Relaxed crystal structures

Mg2Ir3Si (R-3m), relaxed in r2SCAN:
{"group": "R-3m", "cell": {"a": 5.363, "c": 11.204}, "sites": [["Mg", "6c", 0, 0, 0.3751], ["Ir", "9d", 0.5, 0, 0.5], ["Si", "3a", 0, 0, 0]]}

Sr2IrSi (R3m), relaxed in r2SCAN:
{"group": "R3m", "cell": {"a": 4.157, "c": 25.194}, "sites": [["Sr", "3a", 0, 0, 0], ["Sr", "3a", 0, 0, 0.1708], ["Ir", "3a", 0, 0, 0.4186], ["Si", "3a", 0, 0, 0.7521]]}

Sr2IrSi (Pnma), relaxed in r2SCAN:
{"group": "Pnma", "cell": {"a": 10.701, "b": 4.27, "c": 9.728}, "sites": [["Sr", "4c", 0.0947, 0.25, 0.1254], ["Sr", "4c", 0.1133, 0.25, 0.6227], ["Ir", "4c", 0.7919, 0.25, 0.1271], ["Si", "4c", 0.7932, 0.25, 0.6227]]}

Ir2NiSi (I4/mcm), relaxed in r2SCAN:
{"group": "I4/mcm", "cell": {"a": 5.231, "c": 7.576}, "sites": [["Ir", "8h", 0.1879, 0.6879, 0], ["Ni", "4a", 0, 0, 0.25], ["Si", "4b", 0, 0.5, 0.25]]}

LaIr5Si2 (Immm), relaxed in r2SCAN:
{"group": "Immm", "cell": {"a": 3.915, "b": 6.878, "c": 9.668}, "sites": [["La", "2a", 0, 0, 0], ["Ir", "2d", 0.5, 0, 0.5], ["Ir", "8l", 0, 0.1982, 0.3529], ["Si", "4j", 0.5, 0, 0.2595]]}

Ir4Zn3Si (I4/mmm), relaxed in r2SCAN:
{"group": "I4/mmm", "cell": {"a": 4.206, "c": 12.018}, "sites": [["Ir", "8g", 0, 0.5, 0.12], ["Zn", "2a", 0, 0, 0], ["Zn", "4e", 0, 0, 0.2473], ["Si", "2b", 0, 0, 0.5]]}
